Relaxed structures from a DFT study of a Si dangling bond (backed by two Si and one Ge, a centre of the Pb family) near the interface of SiO2 on Si0.75Ge0.25(001) strained to Si

They can include metastable forms and reference structures, such as a clean host or a free molecule. Learned potentials proposed many of the starting structures, and made any amorphous part.

A periodic cell (Ge20H5O69Si113, charge -1), relaxed in r2SCAN:
207
Lattice="10.8886 0 0 0 10.8886 0 0.5327 0.1803 30.2467" pbc="T T T"
O 2.822 8.197 0.147
O 8.333 2.71 0.245
Si 4.412 4.118 0.634
Si 1.663 7.102 0.594
Si 3.943 9.319 0.628
Si 1.29 1.284 0.709
Si 9.153 9.108 0.746
Si 7.255 1.567 0.762
Si 9.447 3.781 0.835
Si 7.463 7.382 0.76
Si 2.82 5.415 1.844
Si 5.588 8.205 1.942
Si 2.833 0.04 1.969
Si 8.329 5.526 1.969
Si 0.104 8.204 1.967
Si 5.689 2.772 2.053
Si 8.297 10.852 2.095
Si 0.052 2.609 2.176
Si 4.222 1.404 3.326
Si 1.509 4.071 3.318
Si 4.212 6.776 3.26
Si 1.479 9.554 3.346
Si 7.007 4.151 3.4
Si 9.709 6.807 3.378
Si 6.86 9.551 3.41
Si 9.62 1.279 3.52
Si 2.883 2.76 4.713
Ge 5.541 5.447 4.747
Si 2.879 8.172 4.657
Si 8.305 8.187 4.714
Si 8.319 2.756 4.784
Ge 0.149 5.411 4.763
Ge 0.131 10.822 4.843
Ge 5.516 10.912 4.793
Ge 1.546 6.834 6.136
Si 4.163 9.499 6.146
Ge 1.527 1.396 6.156
Ge 6.939 1.41 6.183
Si 4.199 4.077 6.161
Si 9.671 4.059 6.184
Ge 6.953 6.84 6.151
Si 9.619 9.476 6.196
Si 2.879 5.445 7.549
Si 8.312 5.429 7.529
Si 5.553 8.193 7.537
Si 11.013 8.153 7.539
Si 2.852 10.872 7.538
Si 0.135 2.726 7.565
Si 5.555 2.756 7.557
Si 8.302 10.884 7.554
Si 4.192 1.377 8.879
Si 9.648 1.367 8.926
Si 1.524 4.068 8.904
Si 6.957 4.083 8.909
Si 4.215 6.828 8.921
Si 9.661 6.789 8.89
Si 1.486 9.513 8.898
Si 6.926 9.533 8.906
Si 8.308 8.16 10.234
Si 2.892 2.736 10.282
Si 8.305 2.741 10.302
Ge 5.582 5.437 10.307
Ge 11.014 5.404 10.284
Si 2.861 8.2 10.288
Ge 5.528 10.905 10.281
Ge 11.005 10.859 10.31
Ge 1.548 1.365 11.697
Ge 6.893 1.413 11.713
Si 4.225 4.065 11.711
Si 9.664 4.059 11.713
Ge 1.522 6.794 11.689
Ge 6.984 6.835 11.713
Si 9.605 9.473 11.664
Si 4.175 9.562 11.705
Si 10.96 8.116 13.032
Si 5.567 8.231 13.026
Si 8.211 10.811 12.998
Si 11.046 2.712 13.058
Si 2.926 5.441 13.085
Si 8.346 5.429 13.106
Si 5.536 2.77 13.181
Si 2.869 10.899 13.163
Si 9.605 1.273 14.245
Si 1.567 4.055 14.412
Si 4.265 6.899 14.408
Si 1.466 9.404 14.364
Si 6.987 4.126 14.508
Si 9.661 6.801 14.505
Si 6.868 9.538 14.469
Si 4.211 1.391 14.6
Si 10.91 10.747 15.581
Si 8.378 2.636 15.703
Ge 11.119 5.428 15.819
Ge 5.787 5.739 15.845
Si 2.913 8.242 15.797
Si 8.275 8.213 15.811
Si 3.031 2.961 15.95
Ge 5.509 10.841 16.003
O 1.034 0.957 16.254
Si 10.07 3.643 16.975
Si 7.277 1.141 17.143
Si 4.215 4.599 17.076
Si 1.855 6.611 17.113
Si 9.427 9.759 17.093
Si 3.699 9.852 17.307
Si 0.797 2.033 17.438
O 2.305 2.646 17.449
Ge 6.896 7.224 17.505
O 3.037 5.601 17.645
O 8.379 10.909 17.645
H 9.618 4.02 18.325
O 5.015 3.97 18.352
O 1.11 7.198 18.442
O 10.012 8.981 18.421
O 6.828 2.02 18.453
Si 5.235 8.641 18.533
O 11.189 1.214 18.748
Si 6.328 3.414 19.1
O 7.538 4.5 19.153
O 9.585 6.435 19.179
Si 10.641 7.676 19.157
Si 7.996 6.06 19.361
O 5.969 9.846 19.439
O 4.721 7.568 19.71
Si 10.918 1.241 20.332
O 5.857 3.121 20.608
O 9.33 1.188 20.712
O 11.045 8.135 20.661
O 0.67 2.609 20.88
Si 5.645 10.41 20.917
O 4.654 0.797 21
O 7.764 6.349 20.967
O 0.698 10.786 20.965
O 3.263 2.981 21.229
Si 4.553 7.688 21.312
Si 4.721 2.349 21.446
O 1.591 4.975 21.614
Si 10.932 9.445 21.598
O 7.033 10.904 21.573
O 3.032 7.285 21.706
Si 8.59 0.259 21.825
Si 1.783 3.354 21.769
O 4.932 9.207 21.756
O 9.351 9.719 21.857
O 5.504 6.675 22.141
Si 7.001 6.13 22.378
Si 2.33 6.087 22.526
O 6.982 4.572 22.855
O 5.204 2.538 22.989
O 0.779 9.175 23.008
O 8.742 0.97 23.267
O 1.52 2.838 23.279
O 3.47 5.261 23.333
O 1.336 6.695 23.644
O 7.66 6.982 23.599
Si 6.201 3.515 23.811
H 1.984 3.251 24.014
Si 0.649 8.059 24.162
O 10 7.738 24.452
Si 8.09 1.222 24.711
O 7.209 2.579 24.664
O 5.338 4.373 24.886
Si 3.921 5.134 24.865
Si 8.562 7.228 24.915
O 7.184 10.82 25.143
O 2.75 4.225 25.539
O 4.047 6.588 25.547
O 1.327 8.595 25.514
O 9.318 1.452 25.742
O 8.713 5.828 25.738
O 7.956 8.38 25.895
O 5.436 8.846 25.949
H 2.798 10.59 26.038
Si 6.883 9.572 26.142
O 0.756 2.707 26.384
Si 4.538 7.676 26.642
Si 2.123 9.435 26.64
Si 2.034 3.585 26.836
Si 10.152 2.251 26.862
O 9.352 3.626 27.209
Si 8.965 5.206 27.211
O 3.238 8.415 27.271
O 3.116 2.635 27.569
O 5.289 4.168 27.647
O 6.929 10.198 27.645
O 1.628 4.801 27.812
O 5.392 6.85 27.757
O 1.083 9.973 27.762
O 10.18 6.045 27.914
O 5.369 1.459 27.966
O 10.346 1.206 28.096
O 7.6 5.381 28.054
Si 4.569 2.835 28.245
Si 6.017 5.463 28.325
Si 6.156 0.246 28.715
Si 0.576 5.549 28.78
Si 11.023 10.785 28.791
O 9.919 9.766 29.412
O 1.377 6.752 29.505
O 5.106 10.207 29.531
H 7.714 7.329 29.57
O 7.223 0.951 29.696
O 4.425 3.13 29.833
O 10.911 4.472 29.842
O 5.763 5.38 29.931
H 2.353 2.42 29.981
O 0.976 0.359 30.086

A periodic cell (Ge20H5O69Si113, charge +1), relaxed in r2SCAN:
207
Lattice="10.8886 0 0 0 10.8886 0 0.5327 0.1803 30.2467" pbc="T T T"
O 8.332 2.715 0.244
O 2.818 8.203 0.152
Si 4.404 4.121 0.631
Si 1.659 7.107 0.585
Si 3.939 9.325 0.621
Si 1.282 1.281 0.702
Si 7.453 7.38 0.748
Si 9.142 9.106 0.736
Si 7.253 1.571 0.751
Si 9.449 3.784 0.825
Si 2.814 5.422 1.839
Si 5.584 8.207 1.933
Si 2.83 0.045 1.964
Si 5.686 2.774 2.045
Si 8.324 5.528 1.956
Si 0.097 8.209 1.956
Si 8.295 10.854 2.085
Si 0.054 2.615 2.17
Si 4.206 6.781 3.247
Si 4.22 1.408 3.314
Si 1.506 4.077 3.309
Si 1.473 9.558 3.331
Si 7.004 4.155 3.385
Si 9.703 6.81 3.363
Si 6.856 9.555 3.396
Si 9.618 1.282 3.505
Si 2.874 8.176 4.643
Si 2.88 2.765 4.7
Ge 0.142 5.415 4.748
Ge 5.537 5.451 4.731
Si 8.301 8.192 4.699
Si 8.315 2.76 4.768
Ge 0.127 10.824 4.83
Ge 5.511 10.914 4.777
Ge 1.524 1.398 6.136
Si 4.196 4.084 6.142
Ge 1.538 6.837 6.116
Ge 6.947 6.843 6.13
Si 4.159 9.504 6.126
Ge 6.934 1.413 6.161
Si 9.667 4.063 6.165
Si 9.614 9.482 6.178
Si 11.019 2.727 7.545
Si 5.551 2.761 7.537
Si 2.871 5.449 7.529
Si 8.306 5.434 7.508
Si 5.547 8.196 7.516
Si 11.007 8.157 7.521
Si 2.85 10.876 7.52
Si 8.296 10.89 7.535
Si 4.191 1.383 8.857
Si 9.642 1.373 8.903
Si 1.517 4.069 8.88
Si 6.955 4.086 8.884
Si 4.207 6.833 8.895
Si 9.654 6.792 8.868
Si 1.483 9.516 8.873
Si 6.92 9.537 8.88
Si 8.297 8.165 10.212
Si 2.885 2.738 10.261
Si 8.306 2.753 10.282
Ge 5.573 5.439 10.278
Ge 11.003 5.402 10.26
Si 2.85 8.199 10.266
Ge 5.533 10.914 10.259
Ge 11 10.862 10.284
Si 9.606 9.469 11.632
Ge 1.531 1.375 11.668
Ge 6.902 1.42 11.689
Si 4.227 4.064 11.68
Si 9.659 4.067 11.698
Ge 1.513 6.785 11.659
Ge 6.98 6.825 11.683
Si 4.167 9.573 11.662
Si 11.044 2.723 13.048
Si 10.933 8.092 13.002
Si 5.553 8.242 12.987
Si 8.249 10.838 12.974
Si 2.908 5.423 13.056
Si 8.332 5.433 13.099
Si 2.86 10.903 13.122
Si 5.545 2.781 13.152
Si 9.626 1.292 14.26
Si 4.282 6.866 14.345
Si 1.415 9.435 14.291
Si 1.556 4.057 14.409
Si 6.903 9.524 14.39
Si 4.175 1.426 14.538
Si 6.98 4.128 14.503
Si 9.643 6.795 14.504
Si 10.911 10.74 15.598
Si 8.385 2.651 15.709
Si 2.774 8.128 15.687
Ge 11.087 5.402 15.828
Ge 5.759 5.733 15.842
Si 8.263 8.232 15.812
Si 3.031 2.971 15.946
Ge 5.604 10.947 15.891
O 1.116 0.826 16.34
Si 4.114 9.476 16.947
Si 10.095 3.595 16.995
Si 4.204 4.598 17.094
Si 1.802 6.558 17.148
Si 9.421 9.758 17.104
Si 7.317 1.173 17.172
O 2.336 2.603 17.446
Si 0.833 1.971 17.459
Ge 6.916 7.184 17.483
O 3.025 5.6 17.664
O 8.374 10.907 17.663
O 5.015 3.973 18.355
H 9.675 3.957 18.363
O 10.003 8.974 18.419
O 6.806 2.017 18.466
O 1.096 7.208 18.457
Si 5.33 8.593 18.675
O 11.207 1.199 18.779
Si 6.318 3.415 19.123
O 7.541 4.493 19.13
O 9.564 6.438 19.174
Si 10.624 7.681 19.185
Si 7.994 6.038 19.4
O 5.93 9.885 19.481
O 4.743 7.554 19.789
Si 10.927 1.244 20.372
O 5.855 3.135 20.625
O 9.336 1.194 20.73
O 11.024 8.143 20.676
O 0.683 2.62 20.886
O 4.644 0.823 21.029
O 7.728 6.344 20.976
Si 5.635 10.444 20.99
O 0.702 10.782 20.986
O 3.264 3.013 21.232
Si 4.551 7.694 21.409
Si 4.713 2.38 21.483
O 1.581 4.99 21.638
Si 10.928 9.448 21.635
O 7.04 10.923 21.591
O 3.027 7.292 21.744
Si 1.784 3.371 21.794
O 4.925 9.227 21.798
Si 8.599 0.277 21.863
O 9.348 9.73 21.881
O 5.519 6.698 22.216
Si 7.014 6.13 22.429
Si 2.321 6.088 22.571
O 6.991 4.57 22.876
O 5.204 2.558 23.014
O 0.787 9.167 23.026
O 8.747 0.995 23.291
O 1.527 2.831 23.289
O 3.474 5.263 23.35
O 7.715 6.991 23.602
O 1.333 6.699 23.684
Si 6.207 3.524 23.851
H 1.974 3.234 24.042
Si 0.664 8.073 24.208
O 10.018 7.764 24.511
Si 8.087 1.222 24.743
O 7.206 2.58 24.693
O 5.347 4.398 24.907
Si 3.915 5.136 24.892
Si 8.58 7.235 24.952
O 7.179 10.811 25.136
O 2.749 4.204 25.537
O 1.367 8.63 25.53
O 4.02 6.591 25.572
O 9.309 1.438 25.777
O 8.712 5.824 25.751
O 7.947 8.379 25.914
O 5.429 8.841 25.939
Si 6.872 9.571 26.146
H 2.827 10.623 26.09
O 0.749 2.701 26.383
Si 4.535 7.681 26.657
Si 2.148 9.462 26.675
Si 2.025 3.58 26.841
Si 10.151 2.25 26.883
O 9.353 3.626 27.225
Si 8.96 5.202 27.228
O 3.252 8.431 27.305
O 3.101 2.634 27.583
O 6.915 10.204 27.643
O 5.269 4.177 27.655
O 1.618 4.809 27.797
O 5.4 6.857 27.762
O 1.093 9.984 27.789
O 10.168 6.051 27.929
O 5.364 1.471 27.969
O 10.355 1.218 28.124
O 7.593 5.37 28.065
Si 4.555 2.84 28.251
Si 6.011 5.466 28.33
Si 6.148 0.256 28.712
Si 0.575 5.554 28.776
Si 11.017 10.786 28.806
O 9.905 9.76 29.405
O 1.379 6.756 29.5
O 5.099 10.218 29.533
H 7.701 7.329 29.561
O 7.22 0.953 29.694
O 4.41 3.132 29.842
O 10.925 4.475 29.846
O 5.756 5.385 29.938
H 2.333 2.398 29.95
O 0.944 0.34 30.129

A periodic cell (Ge20H5O69Si113, net moment 1 μB), relaxed in r2SCAN:
207
Lattice="10.8886 0 0 0 10.8886 0 0.5327 0.1803 30.2467" pbc="T T T"
O 2.823 8.198 0.149
O 8.335 2.71 0.244
Si 4.411 4.117 0.633
Si 1.665 7.103 0.59
Si 3.944 9.32 0.624
Si 1.29 1.281 0.706
Si 9.151 9.105 0.742
Si 7.258 1.567 0.757
Si 9.45 3.781 0.831
Si 7.461 7.379 0.754
Si 2.82 5.416 1.841
Si 5.589 8.204 1.936
Si 2.835 0.041 1.965
Si 5.691 2.77 2.049
Si 8.329 5.525 1.962
Si 0.104 8.203 1.961
Si 8.299 10.851 2.089
Si 0.055 2.61 2.172
Si 4.223 1.404 3.32
Si 1.509 4.072 3.313
Si 4.211 6.776 3.253
Si 1.478 9.554 3.337
Si 7.007 4.152 3.392
Si 9.708 6.806 3.37
Si 6.859 9.552 3.402
Si 9.621 1.278 3.513
Si 2.878 8.172 4.647
Si 2.883 2.761 4.704
Ge 5.54 5.447 4.737
Si 8.304 8.187 4.704
Si 8.318 2.756 4.774
Ge 0.147 5.411 4.754
Ge 0.131 10.821 4.835
Ge 5.516 10.911 4.783
Ge 1.527 1.395 6.144
Ge 1.542 6.835 6.124
Ge 6.951 6.84 6.139
Si 4.161 9.5 6.133
Ge 6.937 1.411 6.17
Si 4.197 4.079 6.15
Si 9.669 4.059 6.173
Si 9.616 9.477 6.184
Si 5.554 2.757 7.544
Si 2.874 5.446 7.535
Si 8.309 5.429 7.514
Si 5.55 8.194 7.522
Si 11.01 8.153 7.525
Si 2.851 10.872 7.524
Si 8.298 10.886 7.54
Si 0.133 2.724 7.551
Si 4.191 1.379 8.865
Si 9.644 1.369 8.911
Si 1.519 4.068 8.888
Si 6.955 4.084 8.894
Si 4.21 6.83 8.904
Si 9.656 6.79 8.876
Si 1.484 9.514 8.881
Si 6.921 9.535 8.889
Si 8.3 8.162 10.215
Si 2.887 2.736 10.264
Si 8.305 2.746 10.287
Ge 5.577 5.438 10.286
Ge 11.007 5.401 10.266
Si 2.854 8.199 10.271
Ge 5.531 10.91 10.266
Ge 11.002 10.859 10.29
Si 9.603 9.47 11.639
Ge 1.538 1.37 11.677
Ge 6.9 1.415 11.699
Si 4.225 4.063 11.686
Si 9.659 4.063 11.702
Ge 1.516 6.789 11.668
Ge 6.98 6.831 11.693
Si 4.168 9.567 11.678
Si 11.044 2.718 13.046
Si 10.939 8.099 13.005
Si 5.559 8.238 12.994
Si 8.236 10.824 12.982
Si 2.915 5.426 13.06
Si 8.336 5.431 13.095
Si 2.862 10.902 13.133
Si 5.542 2.78 13.157
Si 9.617 1.287 14.254
Si 1.423 9.425 14.311
Si 1.558 4.057 14.406
Si 4.271 6.881 14.362
Si 6.886 9.531 14.42
Si 6.979 4.133 14.502
Si 9.646 6.798 14.5
Si 4.188 1.419 14.556
Si 10.905 10.743 15.589
Si 8.378 2.649 15.7
Si 2.813 8.16 15.702
Ge 11.094 5.41 15.817
Ge 5.768 5.742 15.84
Si 8.266 8.222 15.805
Si 3.03 2.972 15.941
Ge 5.577 10.918 15.91
O 1.094 0.858 16.318
Si 10.088 3.607 16.978
Si 4.208 4.602 17.081
Si 1.818 6.576 17.123
Si 3.957 9.616 17.078
Si 9.418 9.756 17.095
Si 7.3 1.163 17.152
Si 0.823 1.992 17.445
O 2.327 2.617 17.443
Ge 6.922 7.191 17.496
O 3.027 5.603 17.652
O 8.372 10.908 17.651
O 5.018 3.979 18.349
H 9.661 3.971 18.343
O 1.104 7.215 18.439
O 9.997 8.974 18.418
O 6.807 2.015 18.455
Si 5.319 8.594 18.62
O 11.206 1.212 18.77
Si 6.322 3.415 19.108
O 7.549 4.485 19.138
O 9.586 6.427 19.181
Si 10.632 7.678 19.167
Si 8.005 6.039 19.376
O 5.954 9.864 19.466
O 4.745 7.554 19.762
Si 10.923 1.246 20.357
O 5.853 3.131 20.612
O 9.333 1.19 20.721
O 11.04 8.141 20.662
O 0.674 2.616 20.894
O 4.651 0.811 21.008
O 7.744 6.34 20.964
Si 5.643 10.428 20.959
O 0.701 10.785 20.977
O 3.262 2.995 21.233
Si 4.56 7.69 21.373
Si 4.718 2.365 21.463
O 1.589 4.983 21.632
Si 10.931 9.445 21.614
O 7.037 10.916 21.589
O 3.037 7.285 21.73
Si 8.597 0.266 21.845
Si 1.785 3.363 21.789
O 4.929 9.22 21.782
O 9.349 9.721 21.862
O 5.523 6.693 22.195
Si 7.018 6.127 22.404
Si 2.331 6.086 22.555
O 6.991 4.568 22.865
O 5.21 2.544 22.999
O 0.782 9.169 23.013
O 8.755 0.976 23.28
O 1.529 2.834 23.292
O 3.479 5.259 23.344
O 7.714 6.98 23.593
O 1.342 6.699 23.668
Si 6.21 3.515 23.83
H 1.981 3.244 24.037
Si 0.667 8.07 24.189
O 10.023 7.754 24.5
Si 8.095 1.217 24.728
O 7.214 2.574 24.675
O 5.348 4.379 24.896
Si 3.924 5.13 24.882
Si 8.582 7.227 24.937
O 7.188 10.81 25.139
O 2.754 4.212 25.539
O 1.37 8.627 25.513
O 4.041 6.585 25.561
O 8.718 5.82 25.745
O 9.32 1.441 25.76
O 7.952 8.373 25.903
O 5.435 8.842 25.944
Si 6.882 9.568 26.145
H 2.832 10.613 26.086
O 0.759 2.701 26.385
Si 4.542 7.675 26.652
Si 2.148 9.451 26.664
Si 2.035 3.579 26.841
Si 10.158 2.246 26.874
O 9.358 3.621 27.217
Si 8.969 5.199 27.221
O 3.251 8.417 27.292
O 3.116 2.631 27.575
O 6.927 10.198 27.644
O 5.285 4.17 27.651
O 1.63 4.801 27.807
O 5.405 6.851 27.76
O 1.092 9.973 27.777
O 10.182 6.044 27.919
O 5.374 1.462 27.966
O 10.356 1.207 28.11
O 7.603 5.371 28.061
Si 4.569 2.834 28.248
Si 6.021 5.461 28.329
Si 6.157 0.248 28.714
Si 0.581 5.548 28.779
Si 11.025 10.781 28.8
O 9.916 9.759 29.409
O 1.382 6.752 29.502
O 5.106 10.21 29.53
H 7.712 7.328 29.565
O 7.226 0.949 29.695
O 4.423 3.128 29.837
O 10.921 4.471 29.844
O 5.764 5.379 29.935
H 2.346 2.409 29.966
O 0.966 0.347 30.107

A periodic cell (Ge20H5O69Si113, charge +1), relaxed in HSE06:
207
Lattice="10.8886 0 0 0 10.8886 0 0.5327 0.1803 30.2467" pbc="T T T"
O 2.826 8.195 0.179
O 8.329 2.717 0.276
Si 4.413 4.128 0.643
Si 1.668 7.101 0.609
Si 3.944 9.318 0.646
Si 1.29 1.275 0.718
Si 7.254 1.57 0.774
Si 7.466 7.381 0.781
Si 9.155 9.11 0.76
Si 9.447 3.783 0.853
Si 2.827 5.423 1.858
Si 2.826 0.033 1.982
Si 8.328 5.526 1.984
Si 0.104 8.203 1.973
Si 5.591 8.205 1.952
Si 5.684 2.772 2.057
Si 8.298 10.854 2.101
Si 0.059 2.609 2.181
Si 4.217 1.405 3.323
Si 1.513 4.072 3.317
Si 4.213 6.781 3.265
Si 1.476 9.549 3.349
Si 7.003 4.15 3.4
Si 9.708 6.809 3.38
Si 6.862 9.553 3.409
Si 9.621 1.281 3.519
Si 2.884 2.762 4.707
Ge 5.539 5.447 4.743
Si 2.879 8.173 4.653
Si 8.305 8.191 4.706
Si 8.319 2.758 4.775
Ge 0.149 5.41 4.755
Ge 0.129 10.82 4.839
Ge 5.513 10.913 4.782
Ge 1.527 1.396 6.143
Ge 1.543 6.833 6.124
Ge 6.951 6.842 6.137
Si 4.161 9.501 6.133
Ge 6.936 1.41 6.167
Si 4.196 4.079 6.151
Si 9.669 4.059 6.171
Si 9.614 9.477 6.186
Si 11.02 2.725 7.546
Si 5.554 2.758 7.538
Si 2.874 5.445 7.532
Si 8.31 5.43 7.508
Si 5.548 8.194 7.517
Si 11.008 8.153 7.52
Si 2.853 10.872 7.52
Si 8.297 10.887 7.535
Si 4.193 1.381 8.855
Si 9.641 1.372 8.901
Si 1.518 4.067 8.879
Si 6.957 4.083 8.881
Si 4.207 6.831 8.894
Si 9.655 6.79 8.866
Si 1.484 9.512 8.868
Si 6.923 9.534 8.879
Si 2.887 2.735 10.249
Si 8.298 8.162 10.202
Si 8.306 2.75 10.274
Ge 5.575 5.435 10.269
Ge 11.003 5.4 10.253
Si 2.85 8.197 10.256
Ge 5.536 10.912 10.252
Ge 11 10.857 10.273
Si 9.605 9.466 11.622
Si 4.163 9.57 11.649
Ge 1.531 1.374 11.655
Ge 6.903 1.419 11.686
Si 4.226 4.059 11.669
Si 9.656 4.066 11.688
Ge 1.513 6.786 11.654
Ge 6.979 6.825 11.674
Si 11.041 2.722 13.027
Si 2.906 5.414 13.038
Si 10.93 8.092 12.991
Si 5.547 8.241 12.965
Si 8.256 10.834 12.962
Si 5.541 2.779 13.141
Si 8.331 5.43 13.082
Si 2.86 10.9 13.101
Si 9.634 1.291 14.245
Si 4.281 6.861 14.323
Si 1.41 9.447 14.274
Si 1.553 4.05 14.387
Si 6.902 9.515 14.367
Si 4.16 1.425 14.52
Si 6.976 4.128 14.484
Si 9.636 6.796 14.486
Si 10.908 10.743 15.589
Si 8.383 2.65 15.676
Si 2.747 8.102 15.651
Ge 11.08 5.395 15.794
Ge 5.754 5.73 15.822
Si 8.253 8.224 15.789
Si 3.016 2.967 15.928
Ge 5.619 10.961 15.853
O 1.107 0.798 16.372
Si 4.196 9.387 16.857
Si 10.088 3.591 16.962
Si 7.326 1.181 17.15
Si 4.194 4.593 17.07
Si 1.788 6.541 17.129
Si 9.407 9.752 17.072
O 2.324 2.605 17.424
Si 0.823 1.975 17.453
Ge 6.91 7.18 17.469
O 3.019 5.597 17.64
O 8.37 10.906 17.634
O 5.016 3.974 18.324
H 9.652 3.97 18.319
O 6.808 2.029 18.434
O 1.08 7.201 18.428
O 9.992 8.962 18.377
Si 5.326 8.586 18.681
O 11.198 1.251 18.796
Si 6.309 3.417 19.102
O 7.529 4.497 19.126
O 9.552 6.445 19.169
Si 10.614 7.684 19.159
Si 7.989 6.036 19.402
O 5.882 9.899 19.467
O 4.738 7.557 19.792
Si 10.916 1.268 20.385
O 5.831 3.128 20.595
O 11.024 8.167 20.638
O 9.328 1.21 20.743
O 0.667 2.633 20.922
O 4.629 0.825 21.032
O 7.729 6.335 20.977
Si 5.618 10.45 20.984
O 0.692 10.798 20.974
O 3.25 3.014 21.242
Si 4.553 7.697 21.414
Si 4.701 2.383 21.474
Si 10.92 9.459 21.609
O 7.034 10.914 21.559
O 1.579 4.994 21.668
O 3.034 7.286 21.747
Si 1.778 3.377 21.819
O 4.916 9.232 21.792
O 9.34 9.733 21.849
Si 8.588 0.274 21.853
O 5.535 6.719 22.218
Si 7.022 6.135 22.435
Si 2.321 6.098 22.588
O 6.976 4.578 22.881
O 5.208 2.561 22.995
O 0.772 9.173 22.998
O 8.721 0.965 23.291
O 1.537 2.832 23.312
O 3.472 5.278 23.37
O 7.737 6.983 23.606
O 1.335 6.726 23.686
Si 6.199 3.521 23.846
H 1.966 3.247 24.065
Si 0.664 8.101 24.199
O 10.024 7.789 24.52
Si 8.082 1.222 24.746
O 7.201 2.576 24.677
O 5.329 4.372 24.908
Si 3.913 5.135 24.909
Si 8.592 7.246 24.959
O 7.177 10.822 25.168
O 1.38 8.682 25.499
O 2.736 4.223 25.555
O 4.048 6.586 25.581
O 9.317 1.462 25.753
O 8.737 5.843 25.764
O 7.944 8.389 25.909
O 5.432 8.842 25.969
H 2.847 10.641 26.13
Si 6.872 9.576 26.169
O 0.756 2.703 26.405
Si 4.536 7.678 26.673
Si 2.15 9.473 26.678
Si 10.151 2.253 26.881
Si 2.028 3.583 26.861
O 9.356 3.63 27.221
Si 8.972 5.208 27.236
O 3.238 8.418 27.294
O 3.118 2.645 27.585
O 5.296 4.169 27.669
O 6.912 10.205 27.666
O 1.62 4.796 27.831
O 5.391 6.849 27.781
O 1.083 9.976 27.786
O 10.182 6.043 27.946
O 5.362 1.468 28.001
O 10.337 1.2 28.104
O 7.601 5.387 28.062
Si 4.566 2.845 28.267
Si 6.022 5.465 28.343
Si 6.15 0.254 28.74
Si 0.578 5.547 28.804
Si 11.015 10.785 28.805
O 9.919 9.762 29.431
O 1.388 6.741 29.53
H 7.722 7.32 29.595
O 5.109 10.216 29.564
O 7.221 0.954 29.718
O 4.405 3.152 29.85
O 10.915 4.48 29.873
O 5.774 5.38 29.949
H 2.377 2.399 29.995
O 0.955 0.366 30.106
